Relaxed structures from a DFT study of the reaction 2 P (top layer) → P2(g) + a dimer vacancy (desorption of a group V dimer) at the two atoms of one dimer (bare P and bare P) on clean Si(001)-2×1, strained by −3.0% in its plane

They can include metastable forms and reference structures, such as a clean host or a free molecule. Learned potentials proposed many of the starting structures, and made any amorphous part.

A slab (H32P2Si110), relaxed in r2SCAN+rVV10 with the first 64 atoms held:
144
Lattice="14.9135 0 0 0 14.9135 0 0 0 22.5" pbc="T T F"
H 1.864 0.753 6
H 5.593 0.753 6
H 9.321 0.753 6
H 13.049 0.753 6
H 1.864 2.975 6
H 5.593 2.975 6
H 9.321 2.975 6
H 13.049 2.975 6
H 1.864 4.482 6
H 5.593 4.482 6
H 9.321 4.482 6
H 13.049 4.482 6
H 1.864 6.704 6
H 5.593 6.704 6
H 9.321 6.704 6
H 13.049 6.704 6
H 1.864 8.21 6
H 5.593 8.21 6
H 9.321 8.21 6
H 13.049 8.21 6
H 1.864 10.432 6
H 5.593 10.432 6
H 9.321 10.432 6
H 13.049 10.432 6
H 1.864 11.938 6
H 5.593 11.938 6
H 9.321 11.938 6
H 13.049 11.938 6
H 1.864 14.16 6
H 5.593 14.16 6
H 9.321 14.16 6
H 13.049 14.16 6
Si 1.864 1.864 6.993
Si 5.593 1.864 6.993
Si 9.321 1.864 6.993
Si 13.049 1.864 6.993
Si 1.864 5.593 6.993
Si 5.593 5.593 6.993
Si 9.321 5.593 6.993
Si 13.049 5.593 6.993
Si 1.864 9.321 6.993
Si 5.593 9.321 6.993
Si 9.321 9.321 6.993
Si 13.049 9.321 6.993
Si 1.864 13.049 6.993
Si 5.593 13.049 6.993
Si 9.321 13.049 6.993
Si 13.049 13.049 6.993
Si 0 1.864 8.38
Si 3.728 1.864 8.38
Si 7.457 1.864 8.38
Si 11.185 1.864 8.38
Si 0 5.593 8.38
Si 3.728 5.593 8.38
Si 7.457 5.593 8.38
Si 11.185 5.593 8.38
Si 0 9.321 8.38
Si 3.728 9.321 8.38
Si 7.457 9.321 8.38
Si 11.185 9.321 8.38
Si 0 13.049 8.38
Si 3.728 13.049 8.38
Si 7.457 13.049 8.38
Si 11.185 13.049 8.38
Si 7.418 7.457 9.75
Si 11.262 7.457 9.749
Si 3.79 0 9.77
Si 7.44 0 9.768
Si 11.242 0 9.773
Si 14.889 0 9.769
Si 3.756 3.732 9.773
Si 7.395 3.728 9.772
Si 11.207 3.726 9.765
Si 14.849 3.731 9.775
Si 3.786 7.457 9.767
Si 14.905 7.457 9.764
Si 3.757 11.182 9.774
Si 7.395 11.186 9.771
Si 11.208 11.187 9.764
Si 14.85 11.183 9.775
Si 9.344 7.456 10.997
Si 1.884 0.001 11.062
Si 9.342 -0.001 11.074
Si 1.844 3.731 11.063
Si 9.302 3.71 11.06
Si 1.89 7.458 11.071
Si 1.844 11.185 11.064
Si 9.303 11.201 11.059
Si 5.623 0 11.248
Si 5.612 7.457 11.244
Si 13.084 7.457 11.233
Si 13.071 0 11.254
Si 5.574 3.743 11.266
Si 13.012 3.734 11.258
Si 5.575 11.172 11.266
Si 13.013 11.18 11.258
Si 1.861 1.866 12.425
Si 9.317 1.86 12.443
Si 1.864 5.591 12.433
Si 9.29 5.607 12.353
Si 1.866 9.324 12.434
Si 9.29 9.305 12.353
Si 9.317 13.05 12.44
Si 1.862 13.05 12.426
Si 5.591 1.866 12.68
Si 13.039 1.867 12.688
Si 5.614 5.616 12.702
Si 13.046 5.615 12.682
Si 5.614 9.298 12.701
Si 13.046 9.299 12.682
Si 5.592 13.048 12.68
Si 13.04 13.047 12.689
Si 7.621 5.619 13.948
Si 11.031 5.72 13.901
Si 11.03 9.196 13.9
Si 7.621 9.297 13.949
Si 3.636 1.747 13.976
Si 11.087 1.764 13.999
Si 0.086 1.982 13.977
Si 7.537 1.996 13.991
Si 0.085 5.474 13.985
Si 3.645 5.716 13.986
Si 3.647 9.2 13.987
Si 0.085 9.437 13.985
Si 0.086 12.928 13.978
Si 7.539 12.919 13.987
Si 3.637 13.168 13.977
Si 11.086 13.151 13.997
Si 8.434 0.001 14.747
Si 2.738 3.732 14.723
Si 10.159 3.747 14.749
Si 0.992 7.455 14.729
Si 2.742 11.184 14.726
Si 10.157 11.169 14.749
Si 0.99 14.911 14.719
P 8.121 7.458 15.227
P 10.429 7.458 15.264
Si 3.192 0.001 15.514
Si 10.641 0 15.521
Si 0.533 3.725 15.517
Si 7.956 3.812 15.453
Si 3.19 7.458 15.524
Si 7.955 11.105 15.454
Si 0.536 11.186 15.517
